Relaxed crystal structures

Mg2InGaI6 (P21/m), relaxed in r2SCAN+rVV10:
{"group": "P2_1/m", "cell": {"a": 10.262, "b": 4.243, "c": 15.993, "beta": 89.51}, "sites": [["Mg", "2e", 0.1592, 0.25, 0.0553], ["Mg", "2e", 0.665, 0.25, 0.4494], ["In", "2e", 0.4967, 0.25, 0.8283], ["Ga", "2e", 1.0087, 0.25, 0.6673], ["I", "2e", 0.2707, 0.25, 0.2176], ["I", "2e", 0.7856, 0.25, 0.2884], ["I", "2e", 0.1669, 0.25, 0.49], ["I", "2e", 0.6704, 0.25, 0.0071], ["I", "2e", 0.0236, 0.25, 0.8931], ["I", "2e", 0.5167, 0.25, 0.6062]]}

In2Ga4S9 (P-4n2), relaxed in r2SCAN+rVV10:
{"group": "P-4n2", "cell": {"a": 11.491, "c": 5.25}, "sites": [["In", "4f", 0.1628, 0.3372, 0.25], ["Ga", "8i", 0.1738, -0.0055, 0.2544], ["S", "2a", 0, 0, 0], ["S", "8i", 0.1742, 0.1534, 0.5194], ["S", "8i", 0.3302, 0.0079, 0.0194]]}

Zn5In4Ga4S17 (I-4), relaxed in r2SCAN+rVV10:
{"group": "I-4", "cell": {"a": 15.753, "c": 5.313}, "sites": [["Zn", "2c", 0, 0.5, 0.25], ["Zn", "8g", 0.1793, 0.2043, 0.2362], ["In", "8g", 0.3501, -0.0896, 0.2608], ["Ga", "8g", 0.1199, -0.0322, 0.2682], ["S", "2a", 0, 0, 0], ["S", "8g", 0.2257, -0.0519, -0.0087], ["S", "8g", 0.1481, 0.0848, 0.5021], ["S", "8g", 0.2893, 0.1755, -0.0342], ["S", "8g", 0.3761, 0.034, 0.5342]]}

Mg5In4Ga4Se17 (I-4), relaxed in r2SCAN+rVV10:
{"group": "I-4", "cell": {"a": 16.683, "c": 5.738}, "sites": [["Mg", "2c", 0, 0.5, 0.25], ["Mg", "8g", 0.1779, 0.201, 0.2352], ["In", "8g", 0.3492, -0.0864, 0.2645], ["Ga", "8g", 0.118, -0.0313, 0.2706], ["Se", "2a", 0, 0, 0], ["Se", "8g", 0.2254, -0.0473, 0.0023], ["Se", "8g", 0.1492, 0.0801, 0.518], ["Se", "8g", 0.2943, 0.1722, -0.0357], ["Se", "8g", 0.3726, 0.0382, 0.5256]]}

Mg5In4Ga4Se17 (I-4), relaxed in r2SCAN+rVV10:
{"group": "I-4", "cell": {"a": 16.75, "c": 5.665}, "sites": [["Mg", "2c", 0, 0.5, 0.25], ["Ga", "8g", 0.1771, 0.2054, 0.2534], ["In", "8g", 0.3529, -0.0928, 0.2447], ["Mg", "8g", 0.1221, -0.0297, 0.2558], ["Se", "2a", 0, 0, 0], ["Se", "8g", 0.238, -0.0569, -0.04], ["Se", "8g", 0.1563, 0.0942, 0.5021], ["Se", "8g", 0.2851, 0.1732, -0.0252], ["Se", "8g", 0.3699, 0.0284, 0.5248]]}

Zn5In4Ga4S17 (I-4), relaxed in r2SCAN+rVV10:
{"group": "I-4", "cell": {"a": 15.575, "c": 5.422}, "sites": [["Zn", "2c", 0, 0.5, 0.25], ["Zn", "8g", 0.1833, 0.2172, 0.25], ["Ga", "8g", 0.3609, -0.0926, 0.2495], ["In", "8g", 0.1355, -0.0294, 0.2639], ["S", "2a", 0, 0, 0], ["S", "8g", 0.2518, -0.0591, -0.0238], ["S", "8g", 0.1601, 0.0976, 0.5147], ["S", "8g", 0.2931, 0.1672, 0.0058], ["S", "8g", 0.3781, 0.0247, 0.5023]]}

InGaI4 (Pnna), relaxed in r2SCAN+rVV10:
{"group": "Pnna", "cell": {"a": 8.226, "b": 10.682, "c": 10.906}, "sites": [["In", "4d", 0.6484, 0.25, 0.25], ["Ga", "4c", 0.25, 0, 0.1796], ["I", "8e", 0.3388, 0.1853, 0.0463], ["I", "8e", 0.0038, 0.0498, 0.3162]]}
